Relaxed structures: P21212 Pd7Se4(110) on Im-3m Ta(110)

1 cell of Pd7Se4(110) on 9 of Ta(110), with [001] along [1-13]; the film is strained by +4.3% and +0.1% in the plane and −3.5% along its normal. The learned potential PET-MAD placed the film on the substrate, for up to three pairs of terminations. DFT then relaxed up to 6 Å on each side of the interface, with the rest of the substrate held and the rest of the film rigid, and the same atoms of each slab alone.

The interface (28 Pd, 16 Se and 45 Ta atoms), relaxed in r2SCAN+rVV10:
89
Lattice="0.9509 5.3791 0 -12.3617 2.6896 0 0 0 34.56" pbc="T T F"
Ta -9.508 2.687 6.833
Ta -6.656 2.687 6.833
Ta -3.803 2.687 6.833
Ta -0.95 2.687 6.833
Ta -10.459 5.377 6.833
Ta -7.607 5.377 6.833
Ta -4.754 5.377 6.833
Ta -1.901 5.376 6.833
Ta 0.952 5.377 6.833
Ta -4.754 1.344 9.038
Ta -1.902 1.344 9.038
Ta -11.411 4.034 9.038
Ta -8.558 4.034 9.038
Ta -5.705 4.034 9.038
Ta -2.852 4.034 9.038
Ta 0 4.033 9.038
Ta -9.509 6.723 9.038
Ta -6.656 6.723 9.038
Ta 0 0 11.402
Ta -9.509 2.69 11.402
Ta -6.656 2.69 11.402
Ta -3.804 2.69 11.402
Ta -0.951 2.69 11.402
Ta -10.46 5.379 11.402
Ta -7.607 5.379 11.402
Ta -4.755 5.379 11.402
Ta -1.902 5.379 11.402
Ta -4.752 1.319 13.748
Ta -1.907 1.348 13.691
Ta -8.556 4.002 13.689
Ta -5.692 4.006 13.744
Ta -2.855 4.023 13.726
Ta -11.392 4.071 13.697
Ta -0.002 4.057 13.681
Ta -9.503 6.726 13.721
Ta -6.643 6.695 13.716
Ta 0.011 0.106 15.921
Ta -0.953 2.716 15.935
Ta -7.633 5.265 15.939
Ta -6.689 2.623 16.015
Ta -9.509 2.689 16.004
Ta -10.463 5.423 16.04
Ta -1.857 5.358 16
Ta -3.813 2.672 16.06
Ta -4.686 5.337 16.112
Se -6.574 6.326 17.943
Pd 0.019 4.103 17.966
Se -9.787 7.026 18.034
Pd -1.838 1.421 18.098
Pd -8.642 4.05 18.099
Se -4.376 1.305 18.233
Pd -5.696 3.746 18.16
Pd -11.476 4.085 18.184
Pd -2.785 4.113 18.175
Pd -7.49 2.326 19.93
Pd -4.749 5.443 20.043
Se -1.058 3.852 20.082
Pd -10.655 6.261 20.194
Pd -0.845 0.558 20.698
Se -6.151 3.81 21.254
Se -3.053 1.873 21.434
Pd -9.017 4.212 21.401
Se -8.493 6.924 21.421
Pd -2.592 4.789 21.632
Se -11.486 4.647 21.849
Pd -5.373 1.6 22.302
Pd -6.866 5.585 22.807
Pd -0.014 4.132 22.852
Pd -10.897 2.727 23.187
Pd -2.42 2.816 23.657
Se -3.688 4.991 23.754
Pd -5.559 3.543 24.228
Se -1.378 0.659 24.322
Se -7.491 2.074 24.345
Pd -8.721 4.204 24.283
Pd -11.734 4.836 24.836
Se -9.761 6.318 24.829
Pd -3.969 1.389 25.396
Pd -1.335 4.112 25.709
Pd -6.873 5.558 25.882
Pd -9.351 2.474 26.303
Pd -1.294 1.177 26.758
Pd -11.127 6.895 26.785
Pd -5.394 3.366 27.018
Se -11.246 3.86 27.148
Se -4.802 6.278 27.107
Se -2.932 2.953 27.262
Se -7.726 3.925 27.462
Pd -2.633 5.357 27.772

The strained slab of P21212 Pd7Se4(110) alone (28 Pd and 16 Se atoms), relaxed in r2SCAN+rVV10:
44
Lattice="0.9509 5.3791 0 -12.3617 2.6896 0 0 0 23.04" pbc="T T F"
Pd -0.149 5.136 6.63
Se -5.057 1.444 7.036
Se -11.023 2.623 6.956
Pd -6.008 3.659 7.023
Pd -3.136 4.589 6.993
Se -7.393 5.652 7.014
Pd -9.312 4.302 7.485
Pd -2.726 1.82 7.581
Pd 0.176 2.047 7.552
Se -1.278 3.841 8.224
Pd -7.733 2.177 8.51
Pd -5.118 5.406 8.832
Pd -10.54 6.43 8.825
Pd -0.964 0.398 9.479
Se -6.385 3.638 10.014
Se -3.059 1.798 10.124
Pd -9.035 4.195 10.195
Pd -2.648 4.63 10.176
Se -8.533 6.923 10.176
Se -11.549 4.681 10.461
Pd -5.389 1.505 11.011
Pd -0.026 4.101 11.538
Pd -6.878 5.553 11.493
Pd -10.909 2.696 11.873
Pd -2.433 2.784 12.343
Se -3.7 4.96 12.44
Pd -5.572 3.512 12.913
Se -1.39 0.627 13.008
Se -7.503 2.042 13.031
Pd -8.733 4.173 12.969
Pd -11.746 4.805 13.522
Se -9.773 6.287 13.515
Pd -3.982 1.357 14.082
Pd -1.348 4.08 14.395
Pd -6.885 5.526 14.568
Pd -9.363 2.442 14.989
Pd -1.306 1.145 15.444
Pd -11.139 6.863 15.471
Pd -5.407 3.335 15.704
Se -11.258 3.828 15.834
Se -4.814 6.247 15.792
Se -2.944 2.921 15.948
Se -7.739 3.893 16.148
Pd -2.645 5.325 16.458

The interface (28 Pd, 16 Se and 45 Ta atoms), relaxed in r2SCAN+rVV10:
89
Lattice="0.9509 5.3791 0 -12.3617 2.6896 0 0 0 34.56" pbc="T T F"
Ta -9.508 2.687 6.902
Ta -6.656 2.687 6.902
Ta -3.803 2.687 6.902
Ta -0.95 2.687 6.902
Ta -10.459 5.377 6.902
Ta -7.607 5.377 6.902
Ta -4.754 5.377 6.902
Ta -1.901 5.376 6.902
Ta 0.952 5.377 6.902
Ta -4.754 1.344 9.107
Ta -1.902 1.344 9.107
Ta -11.411 4.034 9.107
Ta -8.558 4.034 9.107
Ta -5.705 4.034 9.107
Ta -2.852 4.034 9.107
Ta 0 4.033 9.107
Ta -9.509 6.723 9.107
Ta -6.656 6.723 9.107
Ta 0 0 11.472
Ta -9.509 2.69 11.472
Ta -6.656 2.69 11.472
Ta -3.804 2.69 11.472
Ta -0.951 2.69 11.472
Ta -10.46 5.379 11.472
Ta -7.607 5.379 11.472
Ta -4.755 5.379 11.472
Ta -1.902 5.379 11.472
Ta -5.679 4.05 13.741
Ta -9.516 6.723 13.744
Ta -6.651 6.719 13.746
Ta -4.732 1.347 13.814
Ta -1.91 1.314 13.811
Ta -11.425 4.024 13.777
Ta -8.547 4.045 13.756
Ta -2.839 4.02 13.83
Ta -0.007 4.021 13.784
Ta -6.662 2.738 15.946
Ta -9.493 2.675 16
Ta -10.451 5.371 16.043
Ta -7.629 5.39 16.048
Ta -0.911 2.652 16.075
Ta -4.794 5.415 16.073
Ta -11.397 8.03 16.091
Ta -3.774 2.69 16.207
Ta -1.882 5.326 16.176
Se -4.993 1.418 18.148
Pd -5.78 3.931 18.085
Se -11.397 4.035 18.124
Pd -9.58 6.862 18.126
Pd -6.745 7.019 18.076
Pd -8.869 4.188 18.2
Pd -1.644 1.246 18.266
Se -2.49 3.761 18.253
Pd 0.081 3.878 18.286
Se -7.202 5.137 19.712
Pd -2.627 5.668 19.952
Pd -8.3 7.26 20.443
Pd -6.793 2.962 20.697
Se 0.12 5.389 20.79
Pd -10.853 6.102 20.782
Se -3.375 2.23 21.486
Pd -1.44 3.682 21.484
Pd -4.566 4.339 21.5
Se -9.915 3.884 21.552
Pd -7.888 5.156 22.164
Se -5.659 6.437 22.207
Pd 0.13 1.55 22.581
Pd -9.594 7.276 23.01
Pd -2.808 5.784 23.109
Pd -5.417 2.721 23.566
Se -10.985 5.701 24.226
Se -1.597 0.855 24.302
Pd -1.16 3.621 24.256
Se -7.512 4.052 24.265
Pd -7.065 6.813 24.282
Se -3.748 4.154 24.709
Pd -9.901 3.542 25.074
Pd -4.582 6.386 25.707
Pd -11.341 7.735 25.715
Pd -3.003 2.017 25.941
Se -8.331 6.893 26.446
Pd -6.779 4.944 26.452
Pd -10.259 5.501 26.915
Pd -0.878 3.467 27.032
Pd -4.085 4.173 27.251
Se -6.086 2.735 27.365
Se -12.078 4.053 27.472
Se -2.096 5.498 27.507
Pd -8.537 3.385 27.709

The strained slab of P21212 Pd7Se4(110) alone (28 Pd and 16 Se atoms), relaxed in r2SCAN+rVV10:
44
Lattice="0.9509 5.3791 0 -12.3617 2.6896 0 0 0 24" pbc="T T F"
Se 0.213 1.919 6.947
Se -5.064 1.169 7.244
Se -2.543 3.675 7.493
Pd -10.096 5.518 7.776
Se -7.793 4.778 7.955
Pd -0.218 4.121 8.166
Pd -11.265 3.064 8.577
Pd -4.668 3.099 8.576
Pd -1.514 1.758 8.771
Pd -5.703 5.699 8.763
Pd -2.794 5.519 9.064
Pd -8.282 6.804 9.303
Pd -7.12 3.115 9.709
Se 0.361 5.191 10.386
Pd -10.715 5.749 10.365
Se -9.597 3.503 10.742
Se -3.404 2.202 10.759
Pd -1.501 3.734 10.84
Pd -4.653 4.433 10.991
Pd -7.847 5.174 11.412
Se -5.799 6.621 11.401
Pd 0.151 1.539 12.007
Pd -9.579 7.269 12.332
Pd -2.794 5.777 12.431
Pd -5.402 2.715 12.888
Se -10.97 5.694 13.548
Se -1.582 0.848 13.624
Pd -1.146 3.614 13.578
Se -7.498 4.045 13.587
Pd -7.05 6.806 13.604
Se -3.734 4.147 14.031
Pd -9.886 3.535 14.396
Pd -4.567 6.379 15.029
Pd -11.326 7.728 15.038
Pd -2.988 2.01 15.264
Pd -6.764 4.937 15.774
Se -8.316 6.886 15.768
Pd -10.245 5.494 16.237
Pd -0.863 3.46 16.355
Pd -4.071 4.166 16.573
Se -6.071 2.728 16.687
Se -12.063 4.046 16.795
Se -2.082 5.491 16.829
Pd -8.522 3.378 17.032

The interface (28 Pd, 16 Se and 45 Ta atoms), relaxed in r2SCAN+rVV10:
89
Lattice="0.9509 5.3791 0 -12.3617 2.6896 0 0 0 34.56" pbc="T T F"
Ta -9.508 2.687 6.671
Ta -6.656 2.687 6.671
Ta -3.803 2.687 6.671
Ta -0.95 2.687 6.671
Ta -10.459 5.377 6.671
Ta -7.607 5.377 6.671
Ta -4.754 5.377 6.671
Ta -1.901 5.376 6.671
Ta 0.952 5.377 6.671
Ta -4.754 1.344 8.876
Ta -1.902 1.344 8.876
Ta -11.411 4.034 8.876
Ta -8.558 4.034 8.876
Ta -5.705 4.034 8.876
Ta -2.852 4.034 8.876
Ta 0 4.033 8.876
Ta -9.509 6.723 8.876
Ta -6.656 6.723 8.876
Ta 0 0 11.241
Ta -9.509 2.69 11.241
Ta -6.656 2.69 11.241
Ta -3.804 2.69 11.241
Ta -0.951 2.69 11.241
Ta -10.46 5.379 11.241
Ta -7.607 5.379 11.241
Ta -4.755 5.379 11.241
Ta -1.902 5.379 11.241
Ta -4.779 1.345 13.517
Ta -1.929 1.337 13.541
Ta -5.72 4.045 13.539
Ta 0.005 4.047 13.514
Ta -6.679 6.731 13.529
Ta -2.864 4.041 13.557
Ta -11.417 4.053 13.561
Ta -8.571 4.053 13.593
Ta -9.504 6.767 13.556
Ta -0.951 2.736 15.738
Ta -0.095 0.045 15.824
Ta -6.671 2.679 15.788
Ta -3.808 2.664 15.79
Ta -4.774 5.372 15.815
Ta -9.536 2.736 15.941
Ta -7.57 5.448 15.905
Ta -10.436 5.468 15.855
Ta -1.98 5.359 15.977
Pd -5.073 1.561 17.828
Se -11.462 4.03 17.812
Pd -2.084 1.87 17.857
Pd 0.148 3.799 17.94
Se -6.363 4.261 17.941
Se -9.092 6.369 17.933
Pd -7.793 2.103 18.143
Pd -3.853 4.145 18.155
Se -1.721 5.002 18.951
Pd -10.129 2.876 19.637
Pd -3.645 1.658 20.101
Pd -1.252 2.972 20.299
Pd -5.239 5.849 20.349
Se -7.568 2.43 20.67
Pd -11.354 6.964 21.08
Se -4.265 3.707 21.163
Se -10.204 4.808 21.176
Pd -8.25 6.178 21.237
Se -1.08 0.985 21.749
Pd -2.287 5.033 21.795
Pd -6.601 4.083 22.254
Pd -4.941 1.741 22.645
Pd -10.517 2.938 22.743
Pd 0.211 2.554 23.193
Se -1.924 3.839 23.847
Pd -2.422 1.321 23.904
Se -5.381 5.547 23.851
Pd -7.908 6.153 23.898
Se -8.34 3.366 23.958
Se -10.483 6.671 24.347
Pd -4.301 3.421 24.715
Pd 0.097 0.821 25.301
Pd -6.647 2.158 25.388
Pd -9.749 4.574 25.602
Pd -1.312 4.805 25.984
Se -3.729 1.419 26.094
Pd -4.578 5.267 26.65
Pd -7.632 6.018 26.695
Se -0.358 2.669 26.897
Pd -10.708 6.773 27
Se -6.484 3.91 27.105
Se -9.691 2.73 27.223
Pd -2.801 3.123 27.461
Pd -1.017 0.621 27.95

The strained slab of P21212 Pd7Se4(110) alone (28 Pd and 16 Se atoms), relaxed in r2SCAN+rVV10:
44
Lattice="0.9509 5.3791 0 -12.3617 2.6896 0 0 0 24" pbc="T T F"
Se -11.24 4.113 6.912
Se -1.591 4.657 7.322
Se -5.909 5.221 7.426
Se -9.143 6.496 7.388
Pd -11.601 6.351 7.647
Pd -6.116 2.289 7.796
Pd -3.901 3.988 7.947
Pd -0.912 0.902 7.977
Pd -8.058 4.478 8.375
Pd -3.625 1.184 8.63
Pd -10.306 3.064 8.889
Pd -1.533 3.144 9.254
Se -7.452 2.505 9.841
Pd -5.179 5.732 9.828
Se -4.007 3.465 10.324
Pd -8.307 6.345 10.361
Pd -11.536 7.138 10.354
Se -10.302 4.974 10.478
Se -1.236 1.212 10.883
Pd -2.33 5.168 10.929
Pd -6.628 4.1 11.505
Pd -4.968 1.812 11.837
Pd -10.544 3.009 11.935
Pd 0.184 2.625 12.385
Se -1.951 3.909 13.04
Se -5.408 5.617 13.043
Pd -2.45 1.391 13.097
Pd -7.935 6.224 13.09
Se -8.367 3.436 13.151
Se -10.511 6.742 13.539
Pd -4.329 3.491 13.908
Pd 0.07 0.891 14.493
Pd -6.675 2.228 14.581
Pd -9.776 4.645 14.794
Pd -1.34 4.875 15.176
Se -3.756 1.49 15.286
Pd -4.605 5.337 15.843
Pd -7.659 6.089 15.888
Se -0.385 2.74 16.089
Pd -10.735 6.843 16.193
Se -6.511 3.981 16.298
Se -9.718 2.8 16.415
Pd -2.828 3.193 16.653
Pd -1.044 0.691 17.142
